Relaxed surfaces of Nb5Si4 (Pnma)

Miller indices refer to the conventional cell with roughly a = 6.5 Å, b = 12.8 Å, c = 6.8 Å. A slab's termination, or an adsorbate's site, needn't be the most stable one. Unless it was free, the lattice is the bulk crystal's, which may come from another functional.

A (010) slab (20 Nb and 16 Si atoms), relaxed in RPBE:
36
Lattice="6.6163 0 0 0 6.7404 0 0 0 26.8396" pbc="T T F"
Si 5.469 3.385 7.464
Si 2.161 6.726 7.464
Nb 1.026 4.513 8.437
Nb 4.334 5.598 8.437
Nb 0.041 1.221 8.465
Nb 3.35 2.149 8.465
Si 3.028 4.175 10.09
Si 6.336 5.936 10.09
Si 4.677 0.891 10.211
Si 1.369 2.479 10.211
Nb 5.514 3.372 10.208
Nb 2.205 6.739 10.208
Nb 1.081 4.556 11.818
Nb 4.389 5.554 11.818
Nb 6.583 1.155 12.204
Nb 3.275 2.215 12.204
Si 5.468 3.595 12.951
Si 2.16 6.515 12.951
Si 4.456 0.225 13.889
Si 1.148 3.145 13.889
Nb 3.342 4.526 14.635
Nb 0.034 5.585 14.635
Nb 2.227 1.186 15.022
Nb 5.536 2.184 15.022
Nb 4.411 0.002 16.632
Nb 1.103 3.369 16.632
Si 5.247 4.261 16.629
Si 1.939 5.849 16.629
Si 0.28 0.805 16.75
Si 3.588 2.565 16.75
Nb 2.282 1.143 18.403
Nb 5.59 2.228 18.403
Nb 3.267 4.591 18.375
Nb 6.575 5.52 18.375
Si 4.455 0.014 19.376
Si 1.147 3.356 19.376

A (010) slab with H added as an adsorbate (1 H, 20 Nb and 16 Si atoms), relaxed in RPBE with the first 18 atoms held:
37
Lattice="6.6163 0 0 0 6.7404 0 0 0 26.8396" pbc="T T F"
Si 5.469 3.385 6.214
Si 2.161 6.726 6.214
Nb 0.041 1.221 7.215
Nb 3.35 2.149 7.215
Nb 1.026 4.513 7.187
Nb 4.334 5.598 7.187
Si 3.028 4.175 8.84
Si 6.336 5.936 8.84
Si 4.677 0.891 8.961
Si 1.369 2.479 8.961
Nb 5.514 3.372 8.958
Nb 2.205 6.739 8.958
Nb 1.081 4.556 10.568
Nb 4.389 5.554 10.568
Nb 6.583 1.155 10.954
Nb 3.275 2.215 10.954
Si 5.468 3.595 11.701
Si 2.16 6.515 11.701
Si 4.457 0.225 12.645
Si 1.154 3.14 12.644
Nb 3.348 4.522 13.372
Nb 0.042 5.58 13.382
Nb 2.221 1.175 13.791
Nb 5.538 2.183 13.771
Nb 4.413 0.002 15.391
Nb 1.104 3.372 15.392
Si 5.264 4.28 15.371
Si 1.945 5.833 15.379
Si 0.265 0.811 15.507
Si 3.586 2.569 15.48
Nb 3.297 4.561 17.131
Nb 2.237 1.11 17.216
Nb 5.556 2.275 17.155
Nb 6.598 5.559 17.227
Si 4.446 0.029 18.138
Si 1.142 3.349 18.141
H 1.206 6.621 18.288

A (010) slab with H added as an adsorbate (1 H, 20 Nb and 16 Si atoms), relaxed in RPBE with the first 18 atoms held:
37
Lattice="6.6163 0 0 0 6.7404 0 0 0 26.8396" pbc="T T F"
Si 5.469 3.385 6.214
Si 2.161 6.726 6.214
Nb 0.041 1.221 7.215
Nb 3.35 2.149 7.215
Nb 1.026 4.513 7.187
Nb 4.334 5.598 7.187
Si 3.028 4.175 8.84
Si 6.336 5.936 8.84
Si 4.677 0.891 8.961
Si 1.369 2.479 8.961
Nb 5.514 3.372 8.958
Nb 2.205 6.739 8.958
Nb 1.081 4.556 10.568
Nb 4.389 5.554 10.568
Nb 6.583 1.155 10.954
Nb 3.275 2.215 10.954
Si 5.468 3.595 11.701
Si 2.16 6.515 11.701
Si 4.451 0.233 12.642
Si 1.148 3.137 12.639
Nb 0.039 5.594 13.341
Nb 3.323 4.535 13.369
Nb 2.215 1.179 13.785
Nb 5.538 2.181 13.782
Si 5.256 4.301 15.296
Nb 4.404 0.017 15.407
Nb 1.099 3.378 15.403
Si 1.934 5.843 15.402
Si 0.266 0.803 15.522
Si 3.585 2.585 15.505
Nb 2.269 1.153 17.158
Nb 5.584 2.301 17.194
Nb 3.313 4.604 17.18
Nb 6.514 5.484 17.184
H 5.095 4.082 17.969
Si 4.446 0.098 18.155
Si 1.203 3.366 18.156
